Relaxed point defects in Na3ClO (Pm-3m)

Each is one defect in a periodic cell, named by the atoms that it adds and removes. Nearby atoms may have rearranged, and its site needn't be the most stable one. Unless it was free, the lattice is the bulk crystal's, which may come from another functional.

One interstitial H atom (Cl10HNa30O10, charge +1), loosely relaxed in r2SCAN:
51
Lattice="8.9324 0 -4.4662 4.4662 0 8.9324 0 -8.9324 4.4662" pbc="T T T"
O 6.679 -2.224 -2.209
Na 8.902 -1.935 -2.217
Na 6.243 -0.017 -2.184
Na 6.789 -6.726 0.016
Cl 4.477 -4.402 -0.025
Na 2.277 -2.267 -0.003
Na 6.577 -2.254 0.014
Cl 9.194 -4.742 0.318
Na 4.426 -6.341 2.035
O 6.596 -6.742 2.248
Na 6.925 -4.525 2.226
O 2.196 -2.298 2.246
O 6.731 -2.288 2.231
Na 2.339 -0.093 2.227
Na 6.833 -0.02 2.222
Na 1.933 -4.503 2.271
Na 4.466 -2.414 2.255
Na 8.988 -2.368 2.252
O 11.226 -2.111 2.26
Na 8.748 -7.079 2.38
Na 2.396 -6.833 4.319
Cl 9.041 -8.913 4.424
Cl 9.059 -4.517 4.397
Cl 8.924 -0.06 4.425
Na 6.529 -6.677 4.475
Na 11.144 -6.668 4.534
Na 6.732 -2.255 4.452
Na 2.276 -2.236 4.483
Na 11.156 -2.071 4.492
Cl 0.152 -8.878 4.593
Cl 4.386 -8.909 4.608
Cl 4.38 -4.592 4.552
H 1.603 -6.098 6.203
Na 11.398 -4.449 6.641
Na 8.918 -2.62 6.646
Na 7.096 -0.022 6.638
Na 10.835 -8.865 6.654
Na 4.5 -6.827 6.739
O 2.2 -6.692 6.688
O 6.702 -6.687 6.68
O 11.182 -6.668 6.738
Na 8.923 -6.421 6.74
Na 6.396 -4.447 6.714
O 6.705 -2.227 6.68
Na 4.505 -1.793 6.727
Na 2.566 -4.275 6.81
Cl 4.324 -8.827 8.79
Na 6.625 -6.715 8.89
Cl 4.41 -4.613 8.876
O 6.702 -6.741 11.088
Na 4.477 -7.001 11.167

One interstitial H atom (Cl10HNa30O10, atomic moments summing to 0.6 μB), relaxed in r2SCAN:
51
Lattice="8.9324 0 -4.4662 4.4662 0 8.9324 0 -8.9324 4.4662" pbc="T T T"
Na 8.951 -2.508 -2.253
Na 7.03 -0.029 -2.309
O 6.692 -2.25 -2.207
H 8.939 -7.016 -0.004
Na 6.642 -6.554 0.023
Na 6.783 -2.249 0.029
Cl 4.485 -4.529 0.051
Cl 8.943 -4.22 0.084
Na 4.484 -6.999 2.217
O 6.719 -6.725 2.239
Na 11.136 -4.47 2.194
Na 8.964 -2.202 2.235
O 11.211 -2.241 2.248
Na 2.074 -0.036 2.161
O 2.239 -6.72 2.262
Na 8.944 -6.506 2.31
Na 2.569 -4.49 2.341
Na 6.574 -4.457 2.305
O 2.273 -2.281 2.26
O 6.707 -2.219 2.271
Na 4.485 -2.062 2.263
Na 6.665 -0.001 2.294
Na 11.465 -0.015 2.371
Cl 8.958 -4.496 4.433
Cl 4.47 -8.902 4.529
Cl 8.947 -8.901 4.461
Na 6.689 -6.792 4.48
Na 11.229 -6.775 4.481
Na 2.368 -6.723 4.482
Cl 4.513 -4.541 4.515
Na 11.166 -2.307 4.483
Na 6.765 -2.211 4.494
Na 2.187 -2.143 4.486
Cl 8.973 -0.005 4.462
Na 6.968 -4.493 6.635
Na 8.97 -6.98 6.702
O 2.237 -6.719 6.701
Na 4.502 -6.661 6.72
O 6.752 -6.716 6.713
O 11.202 -6.695 6.731
Na 10.838 -4.459 6.687
Na 4.513 -2.485 6.737
O 6.752 -2.26 6.711
Na 6.392 -0.028 6.744
Na 8.954 -1.9 6.773
Cl 4.498 -8.911 8.938
Na 6.704 -6.651 8.947
Cl 4.47 -4.555 8.908
Na 6.721 -2.366 8.952
Cl 4.522 -0.542 8.967
Na 4.485 -6.321 11.165

One interstitial H atom (Cl20HNa60O20, charge -1), relaxed in r2SCAN:
101
Lattice="4.4662 8.9324 8.9324 8.9324 -4.4662 8.9324 4.4662 8.9324 -8.9324" pbc="T T T"
Na 6.612 6.775 -4.465
Cl 4.475 8.907 -4.455
Na 6.63 11.009 -4.495
Na 2.582 4.483 -2.373
Na 8.934 6.308 -2.293
Na 8.919 11.502 -2.256
Na 6.335 4.464 -2.217
O 6.705 6.7 -2.23
Na 4.472 7.046 -2.166
Na 7.069 8.929 -2.181
O 6.685 11.147 -2.246
Na 2.107 2.417 -0.015
Cl 8.89 4.429 0.005
Cl 4.467 4.539 0
Na 6.778 6.659 0.001
Na 11.244 6.814 -0.013
Cl 4.483 8.923 0.008
Cl 8.928 8.949 0.007
Na 6.756 11.248 0.003
Cl 8.925 13.213 0.005
Cl 8.929 16.932 0.011
Na 1.839 -0.005 2.023
Na 11.554 4.445 2.006
Na 13.392 7.037 2.017
Na 4.473 6.989 2.145
Na 8.938 15.247 2.139
Na 4.45 1.89 2.158
O 2.25 2.24 2.229
O 6.69 2.226 2.229
Na 6.365 4.459 2.231
O 6.708 6.69 2.234
O 11.146 6.679 2.239
Na 7.03 8.918 2.182
O 6.686 11.144 2.248
Na 8.927 11.445 2.247
O 11.132 2.197 2.254
Na 8.924 2.574 2.296
Na 8.945 6.36 2.301
Na 10.884 8.925 2.278
O 11.159 11.174 2.256
Na 11.477 13.398 2.293
O 11.197 15.623 2.252
Na 2.517 4.478 2.359
Na 11.317 6.591 4.449
Cl 13.364 8.904 4.421
Cl 8.952 8.978 4.425
Cl 8.98 13.417 4.435
Cl 13.405 13.368 4.418
Cl 8.883 -0.031 4.483
Cl 4.46 0.05 4.472
Na 6.613 2.232 4.452
Na 11.258 2.406 4.456
Cl 8.931 4.436 4.495
Cl 4.493 4.499 4.477
Na 6.589 6.759 4.47
Cl 4.477 8.906 4.475
Na 6.652 10.995 4.481
Na 11.116 11.177 4.475
Na 15.264 8.909 6.544
Na 6.352 -0.004 6.644
Na 8.928 1.928 6.608
Na 8.94 7.066 6.569
Na 11.53 8.927 6.65
Na 13.406 11.543 6.638
O 6.658 -2.241 6.673
O 6.682 2.237 6.672
O 11.179 2.257 6.68
Na 7.037 4.461 6.654
O 6.732 6.687 6.684
O 11.172 6.699 6.693
Na 8.936 10.79 6.743
O 15.604 11.131 6.689
O 6.738 11.179 6.681
O 11.17 11.163 6.706
Na 10.799 4.478 6.76
Na 4.471 6.322 6.805
Na 13.396 6.333 6.792
Na 8.924 -1.864 6.858
Na 6.286 8.937 6.913
Na 16.045 13.389 6.935
H 8.918 -2.628 8.887
Cl 8.904 0.395 8.945
Na 6.718 2.23 8.931
Na 11.09 2.156 8.925
Cl 8.938 4.504 8.939
Na 6.825 6.583 8.933
Na 11.059 6.783 8.931
Cl 8.973 8.881 8.931
Cl 13.388 8.87 8.934
Na 15.56 10.935 8.938
Na 11.261 11.122 8.934
Na 10.851 4.468 11.097
Na 13.401 6.379 11.088
Na 8.933 1.975 11.229
O 11.184 2.251 11.176
O 11.173 6.694 11.17
Na 11.485 8.925 11.225
Na 8.94 7.024 11.283
Na 15.298 8.909 11.333
Na 11.272 2.384 13.408
Na 11.301 6.587 13.407
